Relaxed surfaces of GaS2Ag (P3m1)

Miller indices refer to the conventional cell with roughly a = 3.6 Å, c = 6.8 Å. A slab's termination, or an adsorbate's site, needn't be the most stable one. Unless it was free, the lattice is the bulk crystal's, which may come from another functional.

A (01-11) slab (6 Ag, 6 Ga and 12 S atoms), relaxed in r2SCAN with the first 8 atoms held:
24
Lattice="3.5692 0 0 -1.7846 7.5112 0 0 0 29.4844" pbc="T T F"
Ag 1.785 6.332 12.834
S 1.785 0.801 13.071
Ga 0 2.554 13.409
S 1.785 4.12 13.833
Ag 1.785 0.093 15.651
S 0 2.073 15.888
Ga 1.785 3.826 16.226
S 0 5.392 16.65
S -0.938 5.577 6.962
Ag 1.726 3.443 7.39
S 1.637 1.176 8.061
Ga 1.625 7.19 8.101
Ag -0.134 4.681 9.306
S 1.199 6.691 10.307
Ga 1.881 1.212 10.687
S 0.073 2.73 10.852
Ag -0.021 1.457 18.649
S 1.756 3.337 18.614
Ga 0.027 5.02 19.143
S 1.848 6.678 19.382
S -0.175 4.553 21.486
Ag 2.495 2.349 21.724
Ga -1.374 6.537 21.672
S 2.213 0.139 22.606

A (11-20) slab (7 Ag, 7 Ga and 14 S atoms), relaxed in r2SCAN with the first 12 atoms held:
28
Lattice="6.182 0 0 0 6.8457 0 0 0 25.1076" pbc="T T F"
Ga 3.091 0.011 10.769
S 5.152 1.264 10.769
Ag 5.152 3.691 10.769
S 1.03 5.398 10.769
Ga 0 0.011 12.554
S 2.061 1.264 12.554
Ag 2.061 3.691 12.554
S 4.121 5.398 12.554
Ga 3.091 0.011 14.338
S 5.152 1.264 14.338
Ag 5.152 3.691 14.338
S 1.03 5.398 14.338
S 4.869 1.219 6.878
S 1.224 5.674 6.981
Ga 3.025 0.069 7.528
Ag 4.429 3.297 7.961
Ga 6.147 0.099 8.65
Ag 1.549 3.801 8.577
S 4.259 5.474 8.94
S 1.917 1.431 9.038
S 1.917 1.431 16.07
S 4.259 5.474 16.167
Ga 6.147 0.099 16.458
Ag 1.549 3.801 16.53
Ag 4.429 3.297 17.146
Ga 3.025 0.069 17.58
S 1.224 5.674 18.126
S 4.869 1.219 18.23

A (01-11) slab (12 Ag, 12 Ga and 24 S atoms), relaxed in r2SCAN with the first 24 atoms held:
48
Lattice="7.1384 0 0 -1.7846 7.5112 0 0 0 31.3029" pbc="T T F"
Ag 1.785 6.332 12.834
Ag 5.354 6.332 12.834
S 1.785 0.801 13.071
S 5.354 0.801 13.071
Ga 0 2.554 13.409
Ga 3.569 2.554 13.409
S 1.785 4.12 13.833
S 5.354 4.12 13.833
Ag 1.785 0.093 15.651
Ag 5.354 0.093 15.651
S 0 2.073 15.888
S 3.569 2.073 15.888
Ga 1.785 3.826 16.226
Ga 5.354 3.826 16.226
S 0 5.392 16.65
S 3.569 5.392 16.65
Ag 0 1.365 18.469
Ag 3.569 1.365 18.469
S 1.785 3.345 18.705
S 5.354 3.345 18.705
Ga 0 5.098 19.044
Ga 3.569 5.098 19.044
S 1.785 6.664 19.467
S 5.354 6.664 19.467
S 0.636 6.237 6.931
S 4.186 6.286 6.888
Ag 4.461 4.048 7.65
Ag 0.797 4.006 7.761
Ga -1.18 7.317 7.879
Ga 2.393 7.296 7.936
S 1.719 1.822 8.008
S 5.268 1.849 8.032
S -1.436 7.122 10.169
S 2.097 7.223 10.241
Ga 1.94 1.373 10.326
Ga 5.166 1.69 10.353
Ag -0.346 5.044 10.428
S -0.015 2.793 11.008
S 3.449 3.073 11.025
Ag 5.393 1.822 20.634
S 0.128 4.588 21.522
Ga 5.48 6.086 21.74
Ga 1.655 6.646 21.807
Ag 0.803 2.287 21.923
S 3.502 4.985 21.886
Ag 3.672 2.743 22.636
S 1.45 0.103 22.734
S 4.88 0.687 22.723

A (10-10) slab (5 Ag, 5 Ga and 10 S atoms), relaxed in r2SCAN with the first 7 atoms held:
20
Lattice="3.5692 0 0 0 6.8457 0 0 0 28.8247" pbc="T T F"
S 1.785 1.264 12.352
Ag 1.785 3.691 12.352
S 0 5.398 13.382
Ga 1.785 0.011 14.412
S 0 1.264 15.443
Ag 0 3.691 15.443
S 1.785 5.398 16.473
S 0 5.435 7.066
Ag 0 3.416 8.339
Ga 1.785 6.382 8.26
S 0 1.167 9.048
S 1.785 5.407 10.412
Ga 0 0.07 11.156
Ga 0 0.002 17.403
Ag 1.785 3.656 18.367
S 1.785 1.193 18.537
S 0 5.314 19.799
Ga 1.785 0.087 20.608
Ag 0 3.143 20.765
S 0 1.006 21.832

A (11-21) slab (7 Ag, 7 Ga and 14 S atoms), relaxed in r2SCAN with the first 10 atoms held:
28
Lattice="6.182 0 0 3.091 7.0745 0 0 0 26.0573" pbc="T T F"
Ga 3.091 5.285 11.022
S 5.152 6.497 11.338
Ag 2.061 1.771 11.95
S 4.121 3.423 12.381
Ga 6.182 4.835 12.749
S 8.243 6.047 13.065
Ag 5.152 1.32 13.677
S 7.212 2.973 14.108
Ga 3.091 4.384 14.475
S 5.152 5.596 14.791
S 7.3 5.088 7.127
S 1.609 0.412 7.522
Ag 1.387 2.791 7.981
Ga 2.941 6.113 7.967
Ga 5.972 6.049 8.883
S 4.206 4.413 8.967
S 8.005 7.057 9.75
Ag 5.418 2.327 10.065
S 7.303 3.81 10.821
Ag 2.132 0.938 15.183
S 4.409 1.882 16.061
Ga 6.303 4.082 16.117
S 2.241 4.942 16.608
Ag 6.426 1.554 17.443
Ga 3.383 3.196 17.638
S 5.339 4.288 18.242
Ag 5.332 6.687 18.286
S 2.118 1.9 18.962
